Relaxed structures: P63/mmc Cr2AlC(10-10) on P6/mmm LaZn5(10-10)

2 cells of Cr2AlC(10-10) on 3 of LaZn5(10-10), with [1-210] along [1-210]; the film is strained by −0.4% and −4.2% in the plane and +1.9% along its normal. The learned potential PET-MAD placed the film on the substrate, for up to three pairs of terminations. DFT then relaxed up to 6 Å on each side of the interface, with the rest of the substrate held and the rest of the film rigid, and the same atoms of each slab alone.

The interface (20 Al, 20 C, 40 Cr, 9 La and 45 Zn atoms), relaxed in r2SCAN+rVV10:
134
Lattice="0 5.4098 0 -12.5488 0 0 0 0 40.32" pbc="T T F"
Zn -8.375 5.402 6.857
Zn -4.192 5.402 6.857
Zn -0.009 5.402 6.857
Zn -10.464 1.282 7.625
Zn -6.282 1.282 7.625
Zn -2.099 1.282 7.625
Zn -10.463 4.118 7.63
Zn -6.28 4.118 7.63
Zn -2.097 4.118 7.63
Zn -8.372 2.699 7.96
Zn -4.189 2.699 7.96
Zn -0.006 2.699 7.96
Zn -10.459 2.702 9.803
Zn -6.276 2.702 9.803
Zn -2.093 2.702 9.803
La -12.547 5.408 9.839
La -8.364 5.408 9.839
La -4.181 5.408 9.839
Zn -8.366 2.702 11.372
Zn -4.183 2.702 11.372
Zn -0.001 2.702 11.372
Zn -10.457 1.353 12.114
Zn -6.274 1.353 12.114
Zn -2.091 1.353 12.114
Zn -10.457 4.057 12.114
Zn -6.274 4.057 12.114
Zn -2.091 4.057 12.114
Zn -8.366 0 12.895
Zn -4.183 0 12.895
Zn 0 0 12.895
Zn -10.539 0.002 14.445
Zn -6.192 0.002 14.445
La -8.366 2.706 14.43
Zn -2.092 0.002 14.5
La -4.118 2.707 14.484
La -0.064 2.707 14.484
Zn -8.365 0.001 15.744
Zn -4.155 0.003 16.166
Zn -0.027 0.002 16.164
Zn -10.518 1.393 16.736
Zn -6.213 1.394 16.736
Zn -10.517 4.025 16.737
Zn -6.213 4.025 16.737
Zn -2.091 1.328 16.898
Zn -2.091 4.089 16.898
Zn -8.366 2.712 17.457
Zn -4.172 2.71 17.669
Zn -0.01 2.711 17.668
La -8.364 0.008 18.607
Zn -10.522 2.712 19.17
Zn -6.209 2.712 19.171
Zn -2.09 2.709 19.153
La -12.486 0.007 19.515
La -4.244 0.006 19.518
Al -8.367 2.714 20.51
Al -8.368 0.011 21.253
Cr -10.385 1.412 21.525
Cr -6.35 1.412 21.526
Cr -10.384 4.018 21.526
Cr -6.351 4.018 21.526
C -11.571 0.01 22.022
C -5.164 0.01 22.022
C -11.62 2.715 22.079
C -5.115 2.715 22.078
Cr -12.547 1.352 23.012
Cr -4.188 1.353 23.012
Cr -12.547 4.078 23.012
Cr -4.188 4.078 23.013
Al -8.367 1.459 23.207
Al -8.367 3.973 23.207
Al -2.093 0.011 23.679
Al -2.093 2.715 23.696
Cr -10.45 0.011 23.83
Cr -6.285 0.011 23.83
Cr -10.476 2.715 23.871
Cr -6.259 2.715 23.871
C -11.566 1.356 24.64
C -5.168 1.356 24.64
C -11.566 4.074 24.64
C -5.168 4.074 24.64
Al -8.368 0.011 25.493
Cr -4.121 0.011 25.507
Cr -0.065 0.01 25.507
Al -8.368 2.716 25.532
Cr -4.118 2.716 25.517
Cr -0.068 2.715 25.518
Cr -10.445 1.362 26.279
Cr -6.29 1.362 26.278
Al -2.093 1.362 26.307
Cr -10.445 4.069 26.279
Cr -6.29 4.069 26.278
Al -2.093 4.07 26.307
C -11.505 0.01 27.131
C -5.231 0.01 27.13
C -11.505 2.715 27.131
C -5.231 2.715 27.13
Al -8.367 1.367 27.914
Al -8.367 4.072 27.914
Cr -4.155 1.365 27.955
Cr -0.032 1.361 27.957
Cr -4.155 4.07 27.955
Cr -0.032 4.066 27.957
Cr -10.401 0.013 28.732
Cr -6.336 0.008 28.731
Cr -10.401 2.717 28.732
Cr -6.336 2.713 28.731
Al -2.09 0.013 28.781
Al -2.09 2.717 28.781
C -11.471 1.365 29.585
C -5.266 1.362 29.587
C -11.471 4.07 29.585
C -5.266 4.066 29.587
Cr -4.181 0.01 30.425
Cr 0 0.013 30.432
Cr -4.181 2.715 30.425
Cr 0 2.718 30.432
Al -8.366 0.016 30.484
Al -8.366 2.721 30.484
Cr -10.456 1.366 31.18
Cr -6.276 1.363 31.183
Al -2.086 1.366 31.188
Cr -10.456 4.071 31.18
Cr -6.276 4.068 31.183
Al -2.086 4.071 31.188
C -11.386 0.013 32.165
C -5.338 0.012 32.163
C -11.386 2.718 32.165
C -5.338 2.717 32.163
Cr -4.117 1.364 32.632
Cr -0.059 1.366 32.635
Cr -4.117 4.069 32.632
Cr -0.059 4.071 32.635
Al -2.089 0.014 33.569
Al -2.089 2.719 33.569

The strained slab of P63/mmc Cr2AlC(10-10) alone (20 Al, 20 C and 40 Cr atoms), relaxed in r2SCAN+rVV10:
80
Lattice="0 5.4098 0 -12.5488 0 0 0 0 25.92" pbc="T T F"
Al -8.369 0.012 6.39
Al -8.369 2.717 6.39
Cr -10.37 1.364 7.415
Cr -6.368 1.364 7.415
Cr -10.37 4.069 7.415
Cr -6.368 4.069 7.415
C -11.585 0.012 7.893
C -5.152 0.012 7.892
C -11.585 2.717 7.893
C -5.152 2.717 7.892
Cr -12.523 1.364 8.868
Al -8.369 1.364 8.882
Cr -4.215 1.364 8.868
Cr -12.523 4.069 8.868
Al -8.369 4.069 8.882
Cr -4.215 4.069 8.868
Al -2.094 0.012 9.531
Al -2.094 2.717 9.531
Cr -10.444 0.012 9.689
Cr -6.293 0.012 9.689
Cr -10.444 2.717 9.689
Cr -6.293 2.717 9.688
C -11.546 1.364 10.496
C -5.192 1.364 10.495
C -11.546 4.069 10.496
C -5.192 4.069 10.495
Al -8.369 0.012 11.296
Al -8.369 2.717 11.296
Cr -4.127 0.012 11.35
Cr -0.062 0.011 11.351
Cr -4.127 2.717 11.35
Cr -0.062 2.716 11.351
Cr -10.436 1.364 12.124
Cr -6.302 1.364 12.123
Al -2.095 1.364 12.147
Cr -10.436 4.069 12.124
Cr -6.302 4.069 12.123
Al -2.095 4.069 12.147
C -11.507 0.011 12.967
C -5.232 0.011 12.967
C -11.507 2.716 12.967
C -5.232 2.716 12.967
Al -8.368 1.369 13.75
Al -8.368 4.074 13.75
Cr -4.156 1.367 13.791
Cr -0.034 1.362 13.793
Cr -4.156 4.072 13.791
Cr -0.034 4.067 13.793
Cr -10.402 0.014 14.568
Cr -6.337 0.009 14.568
Al -2.092 0.014 14.617
Cr -10.402 2.719 14.568
Cr -6.337 2.714 14.568
Al -2.092 2.719 14.617
C -11.472 1.366 15.421
C -5.267 1.363 15.423
C -11.472 4.071 15.421
C -5.267 4.068 15.423
Al -8.367 0.017 16.32
Cr -4.183 0.011 16.262
Cr -0.001 0.015 16.268
Al -8.367 2.722 16.32
Cr -4.183 2.716 16.262
Cr -0.001 2.72 16.268
Cr -10.457 1.367 17.017
Cr -6.277 1.364 17.02
Al -2.087 1.367 17.024
Cr -10.457 4.072 17.017
Cr -6.277 4.069 17.02
Al -2.087 4.072 17.024
C -11.387 0.014 18.001
C -5.339 0.013 17.999
C -11.387 2.719 18.001
C -5.339 2.718 17.999
Cr -4.118 1.365 18.469
Cr -0.061 1.367 18.471
Cr -4.118 4.07 18.469
Cr -0.061 4.072 18.471
Al -2.09 0.015 19.405
Al -2.09 2.72 19.405

The interface (20 Al, 20 C, 40 Cr, 9 La and 45 Zn atoms), relaxed in r2SCAN+rVV10:
134
Lattice="0 5.4098 0 -12.5488 0 0 0 0 40.32" pbc="T T F"
Zn -10.462 1.277 6.829
Zn -6.279 1.277 6.829
Zn -2.096 1.277 6.829
Zn -10.463 4.127 6.832
Zn -6.28 4.127 6.832
Zn -2.097 4.127 6.832
Zn -8.372 2.7 7.182
Zn -4.189 2.7 7.182
Zn -0.006 2.7 7.182
La -8.365 5.407 8.842
La -4.182 5.407 8.842
La 0 5.407 8.842
Zn -10.46 2.702 9.003
Zn -6.277 2.702 9.003
Zn -2.094 2.702 9.003
Zn -8.368 2.702 10.47
Zn -4.185 2.702 10.47
Zn -0.002 2.702 10.47
Zn -10.459 1.341 11.244
Zn -6.276 1.341 11.244
Zn -2.093 1.341 11.244
Zn -10.458 4.071 11.237
Zn -6.275 4.071 11.237
Zn -2.092 4.071 11.237
Zn -8.366 0 11.983
Zn -4.183 0 11.983
Zn 0 0 11.983
Zn -10.457 0 13.545
Zn -6.274 0 13.545
Zn -2.091 0 13.545
La -8.366 2.705 13.545
La -4.183 2.705 13.545
La 0 2.705 13.545
Zn -8.366 5.409 15.1
Zn -4.168 0.019 15.191
Zn -0.037 0.002 15.154
Zn -10.472 1.352 15.84
Zn -6.256 1.362 15.883
Zn -10.475 4.093 15.856
Zn -6.242 4.119 15.884
Zn -2.135 4.106 15.945
Zn -2.124 1.371 15.972
Zn -8.337 2.817 16.631
Zn -4.186 2.755 16.647
Zn -0.055 2.809 16.675
Zn -10.435 2.591 18.029
Zn -6.148 2.725 18.1
La -8.316 0.127 18.203
Zn -2.265 2.725 18.227
La -0.081 0.114 18.299
La -4.198 0.027 18.487
Zn -0.069 2.834 19.415
Zn -8.102 2.877 19.44
Zn -2.322 3.507 20.548
Al -10.368 0.442 20.572
Al -10.358 3.166 20.555
Cr -12.413 4.441 21.499
Cr -8.267 4.433 21.49
Cr -12.417 1.679 21.554
Cr -8.285 1.678 21.554
C -7.059 0.354 22.023
C -1.1 0.362 22.012
C -7.138 3.064 22.112
C -0.99 3.066 22.161
Al -10.363 1.732 23.012
Cr -1.999 1.704 23.046
Al -10.357 4.439 22.991
Cr -2.013 4.437 23.027
Cr -6.196 1.712 23.061
Cr -6.195 4.423 23.057
Al -4.097 0.368 23.723
Al -4.091 3.069 23.685
Cr -12.449 0.366 23.848
Cr -8.292 0.367 23.852
Cr -12.431 3.081 23.867
Cr -8.296 3.076 23.858
C -7.204 1.72 24.663
C -0.989 1.722 24.652
C -7.203 4.426 24.664
C -0.989 4.426 24.655
Al -10.372 0.37 25.434
Cr -6.136 0.368 25.519
Cr -2.054 0.366 25.507
Al -10.37 3.078 25.451
Cr -6.134 3.074 25.522
Cr -2.055 3.077 25.513
Cr -12.438 1.722 26.29
Cr -8.31 1.72 26.289
Al -4.095 1.723 26.304
Cr -12.436 4.428 26.291
Cr -8.31 4.427 26.289
Al -4.096 4.426 26.305
C -7.236 0.369 27.132
C -0.962 0.369 27.132
C -7.236 3.074 27.132
C -0.962 3.074 27.132
Al -10.372 1.726 27.915
Al -10.372 4.431 27.915
Cr -6.16 1.724 27.956
Cr -2.037 1.719 27.958
Cr -6.16 4.429 27.956
Cr -2.037 4.424 27.958
Cr -12.406 0.371 28.733
Cr -8.341 0.367 28.733
Cr -12.406 3.076 28.733
Cr -8.341 3.072 28.733
Al -4.095 0.371 28.783
Al -4.095 3.076 28.783
C -7.271 1.72 29.588
C -0.927 1.724 29.587
C -7.271 4.425 29.588
C -0.927 4.429 29.587
Cr -6.186 0.368 30.427
Cr -2.005 0.372 30.434
Cr -6.186 3.073 30.427
Cr -2.005 3.077 30.434
Al -10.371 0.374 30.486
Al -10.371 3.079 30.486
Cr -12.461 1.725 31.182
Cr -8.281 1.722 31.185
Al -4.091 1.724 31.189
Cr -12.461 4.429 31.182
Cr -8.281 4.427 31.185
Al -4.091 4.429 31.189
C -7.343 0.371 32.165
C -0.842 0.372 32.166
C -7.343 3.076 32.165
C -0.842 3.077 32.166
Cr -6.122 1.723 32.634
Cr -2.064 1.724 32.636
Cr -6.122 4.428 32.634
Cr -2.064 4.429 32.636
Al -4.094 0.373 33.571
Al -4.094 3.078 33.571

The interface (20 Al, 20 C, 40 Cr, 9 La and 45 Zn atoms), relaxed in r2SCAN+rVV10:
134
Lattice="0 5.4098 0 -12.5488 0 0 0 0 40.32" pbc="T T F"
Zn -10.461 0.001 7.244
Zn -6.278 0.001 7.244
Zn -2.095 0.001 7.244
La -8.368 2.705 7.154
La -4.185 2.705 7.154
La -0.002 2.705 7.154
Zn -8.37 0.002 8.693
Zn -4.187 0.002 8.693
Zn -0.004 0.002 8.693
Zn -10.461 1.387 9.466
Zn -6.278 1.387 9.466
Zn -2.095 1.387 9.466
Zn -10.46 4.02 9.463
Zn -6.278 4.02 9.463
Zn -2.095 4.02 9.463
Zn -8.369 2.704 10.252
Zn -4.186 2.704 10.252
Zn -0.003 2.704 10.252
La -12.547 0 11.782
La -8.364 0 11.782
La -4.181 0 11.782
Zn -10.46 2.702 11.789
Zn -6.277 2.702 11.789
Zn -2.094 2.702 11.789
Zn -8.366 2.705 13.308
Zn -4.183 2.705 13.308
Zn 0 2.705 13.308
Zn -10.457 1.353 14.088
Zn -6.274 1.353 14.088
Zn -2.091 1.353 14.088
Zn -10.457 4.057 14.088
Zn -6.274 4.057 14.088
Zn -2.091 4.057 14.088
Zn -8.363 0.004 14.903
Zn -4.169 0.003 14.876
Zn -0.006 0.002 14.877
Zn -10.55 0.005 16.456
Zn -6.162 0.005 16.452
Zn -2.081 0.006 16.46
La -8.352 2.71 16.475
La -4.122 2.708 16.541
La -0.03 2.707 16.542
Zn -8.349 0.005 17.787
Zn -2.069 1.394 18.644
Zn -2.069 4.035 18.636
Zn -10.492 1.399 18.655
Zn -6.188 1.395 18.653
Zn -10.496 4.027 18.657
Zn -6.185 4.03 18.654
Zn 0 0.018 19.324
Zn -4.128 0.015 19.356
Zn -4.017 2.722 19.753
Zn -0.116 2.725 19.761
Al -8.337 1.371 20.03
Al -8.338 4.048 20.03
Zn -2.052 5.385 20.947
Cr -10.38 0.005 21.007
Cr -6.291 0.005 21.004
Cr -10.366 2.708 21.003
Cr -6.306 2.708 21.003
C -11.533 1.359 21.629
C -5.136 1.359 21.626
C -11.528 4.059 21.632
C -5.14 4.059 21.628
Cr -12.503 0.003 22.537
Al -8.333 0.004 22.501
Cr -4.163 0.003 22.532
Al -8.333 2.709 22.517
Cr -4.156 2.71 22.547
Cr -12.51 2.709 22.551
Al -2.058 1.371 23.261
Al -2.058 4.043 23.271
Cr -10.396 1.355 23.367
Cr -6.268 1.356 23.366
Cr -10.396 4.063 23.368
Cr -6.268 4.062 23.366
C -11.492 0.004 24.17
C -5.17 0.004 24.167
C -11.492 2.709 24.163
C -5.17 2.709 24.16
Al -8.331 1.354 24.961
Cr -4.103 1.356 25.017
Cr -0.01 1.356 25.019
Al -8.331 4.064 24.962
Cr -4.103 4.062 25.018
Cr -0.01 4.061 25.02
Cr -10.397 0.004 25.802
Cr -6.265 0.004 25.8
Al -2.057 0.004 25.821
Cr -10.395 2.709 25.803
Cr -6.266 2.708 25.801
Al -2.057 2.708 25.836
C -11.469 1.356 26.645
C -5.194 1.356 26.645
C -11.469 4.061 26.645
C -5.194 4.061 26.645
Al -8.33 0.008 27.428
Al -8.33 2.713 27.428
Cr -12.544 0.001 27.471
Cr -4.118 0.006 27.469
Cr -12.544 2.706 27.471
Cr -4.118 2.711 27.469
Cr -10.364 1.358 28.246
Cr -6.299 1.354 28.246
Cr -10.364 4.063 28.246
Cr -6.299 4.059 28.246
Al -2.054 1.359 28.296
Al -2.054 4.063 28.296
C -11.434 0.006 29.099
C -5.229 0.002 29.101
C -11.434 2.711 29.099
C -5.229 2.707 29.101
Cr -12.512 1.359 29.947
Cr -4.145 1.356 29.94
Cr -12.512 4.064 29.947
Cr -4.145 4.061 29.94
Al -8.329 1.362 29.999
Al -8.329 4.066 29.999
Cr -10.419 0.007 30.695
Cr -6.239 0.004 30.698
Al -2.049 0.007 30.702
Cr -10.419 2.712 30.695
Cr -6.239 2.709 30.698
Al -2.049 2.712 30.702
C -11.349 1.359 31.679
C -5.301 1.358 31.677
C -11.349 4.064 31.679
C -5.301 4.063 31.677
Cr -4.08 0.005 32.147
Cr -0.023 0.007 32.149
Cr -4.08 2.71 32.147
Cr -0.023 2.712 32.149
Al -2.052 1.36 33.083
Al -2.052 4.065 33.083
